Relaxed structures from a DFT study of O on Si's site at the single Shockley stacking fault (4,2) on (0001) in SiC (P63mc)

They can include metastable forms and reference structures, such as a clean host or a free molecule. Learned potentials proposed many of the starting structures, and made any amorphous part.

A guest at one site (C144OSi143), relaxed in r2SCAN:
288
Lattice="9.2357 -5.3322 0 0 10.6644 0 -1.5393 -0.8887 30.214" pbc="T T T"
Si 4.618 -2.666 0
Si 7.696 -2.667 0
Si 0 0 0
Si 3.079 0 0
Si 6.157 0 0
Si 1.539 2.666 0
Si 4.618 2.666 0
Si 7.696 2.666 0
Si 0 5.332 0
Si 3.078 5.332 0
Si 6.157 5.332 0
Si 1.539 7.998 0
C 4.618 -2.666 1.893
C 7.696 -2.667 1.893
C 0 0 1.893
C 3.079 0 1.893
C 6.157 0 1.893
C 1.539 2.665 1.893
C 4.618 2.666 1.893
C 7.696 2.666 1.893
C 0 5.332 1.893
C 3.078 5.332 1.893
C 6.157 5.332 1.893
C 1.539 7.998 1.893
Si 6.157 -3.555 2.517
Si 1.539 -0.889 2.517
Si 4.618 -0.889 2.517
Si 7.696 -0.889 2.517
Si 0 1.777 2.517
Si 3.079 1.777 2.517
Si 6.157 1.777 2.517
Si 1.539 4.443 2.517
Si 4.618 4.443 2.517
Si 7.696 4.443 2.517
Si 0 7.109 2.517
Si 3.079 7.109 2.517
C 6.157 -3.555 4.405
C 1.54 -0.889 4.405
C 4.618 -0.889 4.405
C 7.696 -0.89 4.404
C 0 1.777 4.405
C 3.079 1.777 4.405
C 6.157 1.777 4.404
C 1.539 4.442 4.404
C 4.617 4.444 4.405
C 7.696 4.443 4.405
C 0 7.109 4.404
C 3.079 7.109 4.404
Si 7.696 -4.444 5.03
Si 3.079 -1.777 5.03
Si 6.157 -1.778 5.031
Si 1.54 0.889 5.03
Si 4.618 0.889 5.031
Si 7.696 0.888 5.029
Si 0 3.554 5.031
Si 3.079 3.554 5.031
Si 6.156 3.555 5.03
Si 1.54 6.22 5.029
Si 4.618 6.221 5.031
Si 0 8.887 5.029
C 7.696 -4.443 6.918
C 3.08 -1.777 6.917
C 6.157 -1.778 6.919
C 1.54 0.889 6.918
C 4.618 0.889 6.919
C 7.695 0.887 6.915
C 0 3.555 6.919
C 3.079 3.554 6.919
C 6.156 3.555 6.917
C 1.541 6.219 6.915
C 4.618 6.221 6.919
C 0 8.886 6.916
Si 7.696 -2.666 7.55
Si 0 0 7.546
Si 3.078 0 7.549
Si 1.54 2.667 7.55
Si 7.694 2.664 7.543
Si 0 5.334 7.546
Si 6.157 5.332 7.549
Si 1.541 7.996 7.543
Si 4.618 -2.667 7.55
Si 6.156 -0.001 7.55
Si 4.617 2.666 7.55
Si 3.079 5.331 7.55
C 4.618 -2.667 9.445
C 7.696 -2.664 9.444
C 0 -0.001 9.437
C 3.077 0 9.443
C 6.155 -0.001 9.444
C 1.54 2.668 9.444
C 4.618 2.666 9.445
C 7.693 2.663 9.433
C 0 5.337 9.437
C 3.08 5.331 9.444
C 6.158 5.333 9.443
C 1.543 7.995 9.433
Si 0 8.879 10.043
Si 7.698 -4.442 10.065
Si 3.077 -1.778 10.064
Si 6.155 -1.778 10.073
Si 1.537 0.89 10.065
Si 4.616 0.888 10.071
Si 7.695 0.888 10.065
Si 0 3.563 10.062
Si 3.08 3.555 10.073
Si 6.158 3.554 10.064
Si 1.541 6.22 10.065
Si 4.619 6.22 10.071
C 0 3.571 11.942
C 0 8.868 11.918
C 7.702 -4.445 11.954
C 3.072 -1.779 11.955
C 6.151 -1.778 11.964
C 1.534 0.887 11.954
C 4.614 0.888 11.96
C 7.692 0.888 11.953
C 3.084 3.554 11.964
C 6.163 3.553 11.955
C 1.543 6.22 11.953
C 4.621 6.221 11.96
Si 1.515 -0.898 12.545
Si 7.72 4.434 12.545
Si 6.162 -3.557 12.589
Si 4.604 -0.889 12.588
Si 7.692 -0.888 12.587
Si 0 1.788 12.573
Si 3.073 1.775 12.589
Si 6.157 1.776 12.584
Si 1.544 4.444 12.587
Si 4.631 4.443 12.588
Si 0 7.098 12.576
Si 3.079 7.108 12.584
C 1.39 -0.951 14.43
C 0 2.024 14.398
C 7.846 4.381 14.431
C 6.167 -3.554 14.479
C 4.555 -0.889 14.477
C 7.668 -0.872 14.478
C 3.068 1.778 14.479
C 6.153 1.78 14.473
C 4.681 4.443 14.477
C 1.567 4.46 14.478
C 0 7.071 14.469
C 3.082 7.112 14.473
O 0 -0.38 14.841
Si 4.612 -2.668 15.107
Si 7.684 -2.649 15.115
Si 2.98 0.008 15.111
Si 6.122 0.006 15.105
Si 7.717 2.624 15.107
Si 1.551 2.684 15.115
Si 4.623 2.664 15.107
Si 0 5.313 15.104
Si 3.113 5.338 15.105
Si 6.255 5.34 15.111
Si 1.518 7.956 15.107
C 4.615 -2.665 16.993
C 7.692 -2.661 17
C 3.06 -0.001 16.993
C 6.147 0 16.991
C 1.544 2.671 17
C 4.62 2.667 16.993
C 7.701 2.659 16.991
C 0 5.325 16.993
C 3.088 5.333 16.991
C 6.176 5.331 16.993
C 1.534 7.991 16.991
C 0 0.005 17.254
Si 7.688 -4.429 17.647
Si 3.07 -1.78 17.625
Si 6.153 -1.775 17.628
Si 1.547 0.903 17.647
Si 4.61 0.888 17.621
Si 7.694 0.882 17.625
Si 0 3.552 17.631
Si 3.083 3.557 17.628
Si 6.165 3.552 17.625
Si 1.541 6.214 17.625
Si 4.626 6.22 17.621
Si 0 8.873 17.64
C 7.685 -4.434 19.546
C 3.075 -1.778 19.52
C 6.154 -1.775 19.521
C 1.551 0.898 19.546
C 4.616 0.888 19.517
C 7.695 0.885 19.519
C 0 3.553 19.525
C 3.081 3.557 19.521
C 6.16 3.554 19.52
C 1.541 6.217 19.519
C 4.619 6.22 19.517
C 0 8.871 19.54
Si 4.617 -2.667 20.144
Si 0 0 20.142
Si 6.155 0 20.144
Si 4.619 2.666 20.144
Si 0 5.331 20.145
Si 3.081 5.332 20.144
Si 7.693 -2.662 20.155
Si 3.081 0 20.152
Si 1.542 2.671 20.155
Si 7.696 2.661 20.152
Si 6.154 5.332 20.152
Si 1.54 7.993 20.152
C 4.618 -2.667 22.032
C 7.696 -2.663 22.039
C 0 -0.001 22.034
C 3.081 -0.002 22.038
C 6.156 0 22.033
C 1.54 2.669 22.039
C 4.618 2.665 22.032
C 7.694 2.664 22.037
C 0 5.333 22.033
C 3.079 5.332 22.033
C 6.155 5.33 22.038
C 1.542 7.996 22.037
Si 6.157 -3.555 22.666
Si 1.539 -0.889 22.666
Si 4.619 -0.89 22.666
Si 7.696 -0.887 22.667
Si 0 1.777 22.666
Si 3.079 1.777 22.666
Si 6.156 1.777 22.667
Si 1.539 4.446 22.667
Si 4.617 4.442 22.666
Si 7.697 4.443 22.666
Si 0 7.11 22.666
Si 3.08 7.109 22.667
C 6.157 -3.555 24.559
C 1.539 -0.889 24.559
C 4.619 -0.89 24.559
C 7.696 -0.888 24.56
C 0 1.777 24.559
C 3.079 1.777 24.559
C 6.156 1.777 24.56
C 1.539 4.445 24.56
C 4.617 4.442 24.559
C 7.696 4.443 24.559
C 0 7.11 24.559
C 3.079 7.109 24.559
Si 4.618 -2.667 25.184
Si 7.696 -2.666 25.183
Si 0 0 25.183
Si 3.079 -0.001 25.183
Si 6.157 0 25.184
Si 1.539 2.666 25.183
Si 4.617 2.665 25.184
Si 7.696 2.666 25.183
Si 0 5.333 25.184
Si 3.079 5.332 25.184
Si 6.157 5.332 25.183
Si 1.54 7.998 25.183
C 4.618 -2.666 27.071
C 7.696 -2.666 27.07
C 0 0 27.07
C 3.079 0 27.07
C 6.157 0 27.071
C 1.539 2.666 27.07
C 4.618 2.666 27.071
C 7.696 2.666 27.071
C 0 5.332 27.071
C 3.079 5.332 27.071
C 6.157 5.332 27.07
C 1.539 7.998 27.07
Si 7.696 -4.444 27.696
Si 3.079 -1.778 27.696
Si 6.157 -1.778 27.697
Si 1.539 0.888 27.696
Si 4.618 0.888 27.697
Si 7.696 0.889 27.697
Si 0 3.555 27.696
Si 3.078 3.555 27.697
Si 6.157 3.555 27.696
Si 1.539 6.221 27.697
Si 4.618 6.221 27.697
Si 0 8.887 27.696
C 7.696 -4.444 29.583
C 3.079 -1.778 29.584
C 6.157 -1.778 29.584
C 1.539 0.888 29.583
C 4.618 0.888 29.584
C 7.696 0.888 29.584
C 0 3.554 29.584
C 3.078 3.555 29.584
C 6.157 3.555 29.584
C 1.539 6.221 29.584
C 4.618 6.221 29.584
C 0 8.887 29.584

A guest at one site (C144OSi143), relaxed in r2SCAN:
288
Lattice="9.2357 -5.3322 0 0 10.6644 0 -1.5393 -0.8887 30.214" pbc="T T T"
Si 4.618 -2.667 0.005
Si 7.697 -2.667 0.005
Si 0 -0.001 0.005
Si 3.079 -0.001 0.005
Si 6.157 -0.001 0.005
Si 1.539 2.665 0.005
Si 4.618 2.665 0.005
Si 7.696 2.665 0.005
Si 0 5.331 0.005
Si 3.078 5.331 0.005
Si 6.157 5.331 0.005
Si 1.539 7.997 0.005
C 4.618 -2.667 1.898
C 7.696 -2.667 1.898
C 0 -0.001 1.898
C 3.078 -0.001 1.898
C 6.157 -0.001 1.898
C 1.539 2.665 1.898
C 4.618 2.665 1.898
C 7.696 2.665 1.898
C 0 5.331 1.898
C 3.078 5.331 1.898
C 6.157 5.331 1.898
C 1.539 7.997 1.898
Si 6.157 -3.556 2.522
Si 1.539 -0.89 2.522
Si 4.618 -0.89 2.522
Si 7.696 -0.89 2.522
Si 0 1.776 2.522
Si 3.078 1.776 2.522
Si 6.157 1.776 2.522
Si 1.539 4.442 2.522
Si 4.618 4.442 2.522
Si 7.696 4.442 2.522
Si 0 7.109 2.522
Si 3.078 7.108 2.522
C 6.157 -3.556 4.41
C 1.539 -0.89 4.41
C 4.617 -0.89 4.409
C 7.696 -0.89 4.41
C 0 1.776 4.41
C 3.078 1.776 4.41
C 6.157 1.776 4.41
C 1.539 4.442 4.409
C 4.618 4.442 4.41
C 7.696 4.442 4.41
C 0 7.109 4.41
C 3.078 7.108 4.41
Si 7.696 -4.445 5.036
Si 3.078 -1.779 5.035
Si 6.157 -1.779 5.035
Si 1.539 0.887 5.035
Si 4.618 0.887 5.035
Si 7.696 0.888 5.035
Si -0.001 3.554 5.035
Si 3.078 3.554 5.035
Si 6.157 3.554 5.035
Si 1.539 6.22 5.035
Si 4.618 6.22 5.035
Si 0 8.886 5.036
C 7.696 -4.445 6.923
C 3.078 -1.779 6.923
C 6.157 -1.779 6.923
C 1.538 0.887 6.923
C 4.618 0.887 6.922
C 7.696 0.887 6.923
C -0.001 3.554 6.923
C 3.078 3.554 6.922
C 6.157 3.554 6.922
C 1.538 6.22 6.923
C 4.617 6.22 6.923
C -0.001 8.885 6.923
Si 4.617 -2.667 7.554
Si 7.696 -2.668 7.554
Si -0.001 -0.002 7.554
Si 3.078 -0.002 7.552
Si 6.158 -0.002 7.553
Si 1.538 2.665 7.552
Si 4.617 2.665 7.551
Si 7.696 2.664 7.554
Si 0 5.331 7.554
Si 3.078 5.332 7.553
Si 6.156 5.331 7.554
Si 1.539 7.997 7.554
C 4.617 -2.667 9.448
C 7.695 -2.668 9.448
C -0.002 -0.002 9.447
C 3.078 -0.002 9.445
C 6.158 -0.002 9.445
C 1.538 2.665 9.445
C 4.616 2.664 9.442
C 7.695 2.664 9.447
C 0 5.331 9.448
C 3.078 5.333 9.445
C 6.155 5.331 9.447
C 1.538 7.997 9.448
Si 7.694 -4.445 10.072
Si 3.077 -1.779 10.071
Si 6.157 -1.779 10.072
Si 1.538 0.887 10.068
Si 4.619 0.886 10.065
Si 7.697 0.887 10.072
Si -0.001 3.553 10.071
Si 3.078 3.556 10.065
Si 6.154 3.552 10.068
Si 1.539 6.22 10.072
Si 4.617 6.221 10.072
Si -0.002 8.884 10.072
C 4.621 0.886 11.949
C 3.078 3.557 11.949
C 7.693 -4.446 11.96
C 3.076 -1.778 11.96
C 6.156 -1.779 11.961
C 1.539 0.887 11.954
C 7.697 0.886 11.961
C -0.001 3.552 11.96
C 6.151 3.55 11.953
C 1.539 6.219 11.961
C 4.617 6.221 11.961
C -0.003 8.884 11.96
Si 6.155 -3.555 12.591
Si 1.536 -0.889 12.584
Si 4.617 -0.889 12.582
Si 7.696 -0.891 12.589
Si -0.001 1.773 12.584
Si 3.084 1.779 12.563
Si 6.157 1.774 12.583
Si 1.539 4.441 12.582
Si 4.616 4.443 12.583
Si 7.688 4.438 12.581
Si 0 7.106 12.591
Si 3.077 7.109 12.589
C 3.093 1.785 14.438
C 6.153 -3.551 14.483
C 1.536 -0.885 14.474
C 4.615 -0.885 14.474
C 7.697 -0.893 14.48
C 0.003 1.772 14.474
C 6.158 1.773 14.472
C 1.542 4.437 14.474
C 4.615 4.445 14.472
C 7.68 4.433 14.461
C 0.002 7.103 14.483
C 3.076 7.111 14.48
Si 4.61 -2.656 15.106
Si 7.7 -2.671 15.107
Si -0.012 -0.008 15.092
Si 3.074 0.023 15.064
Si 6.157 -0.002 15.102
Si 1.558 2.649 15.064
Si 4.626 2.67 15.095
Si 7.696 2.66 15.105
Si 0.005 5.319 15.106
Si 3.078 5.331 15.102
Si 6.152 5.333 15.105
Si 1.537 8.002 15.107
C -0.218 -0.127 16.916
C 3.056 0.16 16.949
C 1.668 2.565 16.949
C 7.701 -2.677 16.996
C 4.585 -2.613 16.995
C 6.154 -0.007 16.991
C 7.693 2.63 16.994
C 4.649 2.683 16.988
C 0.03 5.276 16.995
C 3.072 5.331 16.991
C 6.125 5.346 16.994
C 1.533 8.006 16.996
O 1.858 1.072 17.348
Si 7.672 -4.444 17.635
Si 6.156 -1.773 17.629
Si 3.022 -1.697 17.635
Si 4.641 0.926 17.633
Si 7.706 0.853 17.627
Si 0.042 3.465 17.635
Si 3.123 3.555 17.633
Si 6.171 3.562 17.627
Si 1.543 6.216 17.629
Si 4.593 6.245 17.627
Si -0.012 8.865 17.635
C 7.687 -4.445 19.523
C 3.072 -1.763 19.522
C 6.16 -1.778 19.521
C 4.623 0.893 19.523
C 7.7 0.879 19.52
C 0.01 3.54 19.522
C 3.086 3.556 19.523
C 6.159 3.555 19.522
C 1.541 6.222 19.521
C 4.612 6.228 19.52
C -0.005 8.878 19.523
C 1.536 0.886 19.771
Si 4.615 -2.66 20.143
Si 7.699 -2.672 20.149
Si -0.017 -0.011 20.147
Si 6.16 -0.003 20.149
Si 7.695 2.66 20.147
Si 0.005 5.325 20.143
Si 3.078 5.335 20.149
Si 6.152 5.333 20.147
Si 1.536 8.002 20.149
Si 3.092 0.001 20.168
Si 1.547 2.676 20.168
Si 4.622 2.667 20.154
C 4.618 -2.665 22.033
C 7.698 -2.667 22.035
C -0.011 -0.007 22.049
C 6.16 -0.002 22.037
C 4.62 2.666 22.04
C 7.694 2.662 22.035
C 0.002 5.33 22.033
C 3.079 5.334 22.037
C 6.154 5.331 22.035
C 1.54 7.999 22.035
C 3.092 -0.004 22.059
C 1.544 2.678 22.059
Si 6.157 -3.556 22.666
Si 1.539 -0.888 22.67
Si 4.625 -0.892 22.678
Si 7.699 -0.89 22.667
Si 0.002 1.775 22.67
Si 3.081 1.778 22.677
Si 6.158 1.775 22.67
Si 4.617 4.444 22.67
Si 7.69 4.439 22.674
Si 1.541 4.45 22.678
Si 0 7.109 22.666
Si 3.08 7.111 22.667
C 6.158 -3.556 24.56
C 1.54 -0.889 24.564
C 4.622 -0.892 24.569
C 7.698 -0.889 24.562
C 0 1.777 24.564
C 3.08 1.777 24.568
C 6.157 1.775 24.563
C 1.54 4.448 24.569
C 4.617 4.443 24.563
C 7.693 4.44 24.566
C 0 7.109 24.56
C 3.08 7.11 24.562
Si 4.62 -2.668 25.189
Si 7.697 -2.667 25.186
Si -0.001 -0.001 25.187
Si 3.08 -0.002 25.188
Si 6.16 -0.001 25.189
Si 1.54 2.667 25.188
Si 4.619 2.666 25.189
Si 7.696 2.664 25.188
Si 0 5.333 25.189
Si 3.079 5.334 25.189
Si 6.156 5.331 25.188
Si 1.54 7.998 25.186
C 4.618 -2.668 27.076
C 7.696 -2.667 27.074
C 0 -0.001 27.075
C 3.079 -0.001 27.076
C 6.158 -0.001 27.076
C 1.539 2.666 27.076
C 4.619 2.666 27.076
C 7.697 2.665 27.075
C 0 5.332 27.076
C 3.079 5.332 27.076
C 6.157 5.332 27.075
C 1.539 7.997 27.074
Si 7.697 -4.444 27.701
Si 3.079 -1.779 27.701
Si 6.157 -1.778 27.701
Si 1.539 0.888 27.701
Si 4.618 0.888 27.701
Si 7.697 0.888 27.703
Si 0 3.554 27.701
Si 3.079 3.554 27.701
Si 6.158 3.554 27.701
Si 1.539 6.22 27.701
Si 4.618 6.22 27.703
Si 0 8.886 27.701
C 7.696 -4.444 29.588
C 3.079 -1.779 29.588
C 6.157 -1.778 29.589
C 1.539 0.888 29.588
C 4.618 0.888 29.589
C 7.696 0.888 29.589
C 0 3.554 29.588
C 3.079 3.554 29.589
C 6.157 3.554 29.589
C 1.539 6.22 29.589
C 4.618 6.22 29.589
C 0 8.886 29.588

A guest at one site (C144OSi143), relaxed in r2SCAN:
288
Lattice="9.2357 -5.3322 0 0 10.6644 0 -1.5393 -0.8887 30.214" pbc="T T T"
Si 4.619 -2.658 -0.001
Si 7.698 -2.658 -0.001
Si 0.001 0.008 -0.001
Si 3.079 0.008 -0.001
Si 6.158 0.008 -0.001
Si 1.54 2.674 -0.001
Si 4.618 2.674 -0.001
Si 7.696 2.674 -0.001
Si 0.001 5.34 -0.001
Si 3.079 5.34 -0.001
Si 6.158 5.34 -0.001
Si 1.54 8.007 -0.001
C 4.619 -2.664 1.893
C 7.697 -2.664 1.893
C 0.001 0.002 1.893
C 3.079 0.002 1.893
C 6.158 0.002 1.893
C 1.54 2.668 1.893
C 4.618 2.668 1.893
C 7.697 2.668 1.893
C 0.001 5.334 1.893
C 3.079 5.334 1.893
C 6.158 5.334 1.893
C 1.54 8 1.893
Si 6.158 -3.554 2.519
Si 1.54 -0.888 2.519
Si 4.618 -0.888 2.519
Si 7.697 -0.888 2.519
Si 0.001 1.778 2.519
Si 3.079 1.778 2.519
Si 6.158 1.778 2.519
Si 1.54 4.444 2.519
Si 4.618 4.444 2.519
Si 7.697 4.444 2.519
Si 0.001 7.11 2.519
Si 3.079 7.11 2.519
C 6.158 -3.56 4.408
C 1.54 -0.894 4.408
C 4.618 -0.894 4.408
C 7.697 -0.894 4.408
C 0.001 1.772 4.408
C 3.079 1.772 4.408
C 6.158 1.772 4.408
C 1.54 4.438 4.407
C 4.618 4.438 4.408
C 7.697 4.438 4.408
C 0.001 7.104 4.408
C 3.079 7.104 4.408
Si 7.697 -4.45 5.035
Si 3.079 -1.784 5.036
Si 6.158 -1.784 5.036
Si 1.54 0.882 5.036
Si 4.618 0.882 5.036
Si 7.697 0.882 5.036
Si 0.001 3.549 5.036
Si 3.079 3.549 5.036
Si 6.158 3.548 5.036
Si 1.54 6.214 5.036
Si 4.618 6.214 5.036
Si 0.001 8.88 5.036
C 7.697 -4.456 6.923
C 3.079 -1.79 6.925
C 6.158 -1.79 6.924
C 1.54 0.877 6.924
C 4.618 0.876 6.924
C 7.697 0.876 6.924
C 0.001 3.543 6.924
C 3.079 3.543 6.924
C 6.157 3.543 6.924
C 1.54 6.208 6.925
C 4.618 6.208 6.924
C 0.001 8.874 6.925
Si 4.619 -2.68 7.556
Si 7.698 -2.679 7.556
Si 0.001 -0.014 7.556
Si 3.079 -0.014 7.556
Si 6.157 -0.013 7.556
Si 1.54 2.653 7.557
Si 4.617 2.653 7.556
Si 7.697 2.653 7.556
Si 0.001 5.319 7.558
Si 3.079 5.319 7.558
Si 6.158 5.319 7.556
Si 1.54 7.983 7.558
C 4.619 -2.686 9.449
C 7.7 -2.685 9.449
C 6.157 -0.018 9.45
C 4.615 2.647 9.449
C 7.696 2.647 9.449
C 6.159 5.314 9.45
C 0.002 -0.02 9.45
C 3.078 -0.02 9.45
C 1.54 2.647 9.452
C 0 5.312 9.454
C 3.079 5.312 9.454
C 1.54 7.974 9.453
Si 7.699 -4.463 10.076
Si 3.079 -1.8 10.074
Si 6.16 -1.798 10.072
Si 1.54 0.869 10.077
Si 4.616 0.87 10.076
Si 7.696 0.869 10.077
Si 0.002 3.534 10.08
Si 3.077 3.534 10.08
Si 6.155 3.534 10.072
Si 1.54 6.195 10.085
Si 4.619 6.201 10.077
Si 0.001 8.865 10.074
C 7.701 -4.468 11.965
C 3.079 -1.806 11.961
C 6.163 -1.804 11.956
C 1.54 0.863 11.966
C 4.615 0.864 11.965
C 7.695 0.864 11.965
C 0.002 3.528 11.972
C 3.077 3.528 11.972
C 6.152 3.528 11.956
C 1.54 6.184 11.981
C 4.62 6.197 11.965
C 0 8.858 11.961
Si 6.161 -3.579 12.59
Si 1.54 -0.917 12.587
Si 4.624 -0.919 12.579
Si 7.698 -0.914 12.592
Si 0.005 1.752 12.6
Si 3.075 1.752 12.6
Si 6.154 1.753 12.59
Si 1.54 4.401 12.62
Si 4.617 4.419 12.592
Si 7.692 4.414 12.579
Si 0 7.081 12.595
Si 3.08 7.081 12.595
C 6.163 -3.581 14.479
C 1.54 -0.919 14.472
C 4.632 -0.926 14.457
C 7.701 -0.915 14.48
C 0.002 1.744 14.495
C 3.077 1.744 14.495
C 6.152 1.751 14.479
C 1.54 4.381 14.535
C 4.614 4.418 14.48
C 7.683 4.406 14.457
C 0.001 7.078 14.483
C 3.079 7.078 14.483
Si 4.622 -2.694 15.103
Si 7.699 -2.689 15.112
Si -0.007 -0.038 15.085
Si 3.087 -0.038 15.085
Si 6.16 -0.027 15.102
Si 4.616 2.643 15.112
Si 7.693 2.638 15.103
Si 0.001 5.3 15.119
Si 3.078 5.301 15.119
Si 6.156 5.305 15.102
Si 1.54 7.972 15.105
Si 1.54 2.579 15.184
C -0.211 -0.136 16.904
C 3.29 -0.136 16.904
C 4.627 -2.698 16.991
C 7.697 -2.673 16.999
C 6.18 -0.016 16.989
C 7.689 2.634 16.991
C 4.619 2.659 16.999
C 0.007 5.316 17.004
C 3.073 5.316 17.004
C 6.135 5.316 16.989
C 1.54 7.978 16.99
C 1.54 2.628 17.162
Si 7.674 -4.446 17.616
Si 3.078 -1.806 17.619
Si 6.153 -1.786 17.622
Si 4.642 0.887 17.616
Si 7.702 0.874 17.626
Si 6.162 3.546 17.622
Si 1.54 6.21 17.631
Si 4.613 6.206 17.626
Si 0.001 8.858 17.619
Si -0.024 3.556 17.666
Si 3.103 3.556 17.666
O 1.54 1.261 17.889
C 1.54 1.04 19.429
C 7.682 -4.414 19.503
C 6.154 -1.755 19.517
C 3.072 -1.75 19.506
C 4.633 0.918 19.503
C 7.698 0.915 19.519
C -0.017 3.595 19.546
C 3.097 3.595 19.546
C 6.162 3.578 19.517
C 1.54 6.241 19.524
C 4.617 6.247 19.519
C 0.008 8.915 19.506
Si 4.614 -2.637 20.137
Si 7.687 -2.642 20.148
Si 6.161 0.024 20.138
Si -0.001 0.051 20.072
Si 3.081 0.051 20.072
Si 4.628 2.69 20.148
Si 7.701 2.695 20.137
Si 6.155 5.356 20.138
Si 1.54 8.025 20.139
Si 1.54 2.755 20.171
Si -0.006 5.368 20.154
Si 3.086 5.368 20.154
C 4.615 -2.637 22.024
C 7.692 -2.641 22.032
C 0.016 0.041 21.985
C 3.064 0.041 21.985
C 6.157 0.028 22.025
C 1.54 2.703 22.041
C 4.623 2.691 22.032
C 7.701 2.695 22.024
C -0.001 5.363 22.038
C 3.081 5.363 22.038
C 6.158 5.36 22.025
C 1.54 8.026 22.025
Si 1.54 -0.856 22.638
Si 4.61 -0.856 22.641
Si 7.706 4.476 22.641
Si 6.154 -3.528 22.66
Si 7.694 -0.863 22.662
Si 0 1.806 22.654
Si 3.08 1.806 22.654
Si 6.162 1.804 22.66
Si 1.54 4.479 22.672
Si 4.621 4.469 22.662
Si 0.001 7.14 22.662
Si 3.078 7.14 22.662
C 1.54 -0.863 24.539
C 4.613 -0.863 24.54
C 0 1.799 24.548
C 3.08 1.799 24.548
C 7.702 4.469 24.54
C 6.155 -3.532 24.552
C 7.696 -0.867 24.554
C 6.16 1.8 24.552
C 1.54 4.468 24.56
C 4.62 4.465 24.554
C 0.001 7.133 24.554
C 3.078 7.133 24.554
Si 4.617 -2.642 25.175
Si 7.696 -2.646 25.177
Si 0.003 0.022 25.173
Si 3.077 0.022 25.173
Si 6.155 0.022 25.174
Si 1.54 2.687 25.177
Si 4.619 2.687 25.177
Si 7.699 2.69 25.175
Si -0.001 5.355 25.181
Si 3.081 5.355 25.181
Si 6.16 5.354 25.174
Si 1.54 8.023 25.175
C 7.697 -2.651 27.065
C 4.619 -2.648 27.064
C 0.001 0.016 27.063
C 3.078 0.016 27.063
C 6.156 0.016 27.063
C 1.54 2.681 27.065
C 4.618 2.682 27.065
C 7.697 2.684 27.064
C 0 5.349 27.067
C 3.08 5.349 27.067
C 6.159 5.348 27.063
C 1.54 8.016 27.064
Si 7.698 -4.429 27.692
Si 3.079 -1.762 27.692
Si 6.158 -1.762 27.692
Si 1.54 0.903 27.692
Si 4.617 0.903 27.692
Si 7.696 0.904 27.692
Si 0.001 3.57 27.693
Si 3.079 3.57 27.693
Si 6.158 3.57 27.692
Si 1.54 6.237 27.693
Si 4.62 6.237 27.692
Si 0.001 8.902 27.692
C 7.697 -4.435 29.58
C 3.079 -1.768 29.581
C 6.158 -1.768 29.581
C 1.54 0.898 29.58
C 4.618 0.898 29.58
C 7.696 0.898 29.58
C 0.001 3.564 29.581
C 3.079 3.564 29.581
C 6.158 3.564 29.581
C 1.54 6.231 29.581
C 4.619 6.23 29.58
C 0.001 8.896 29.581
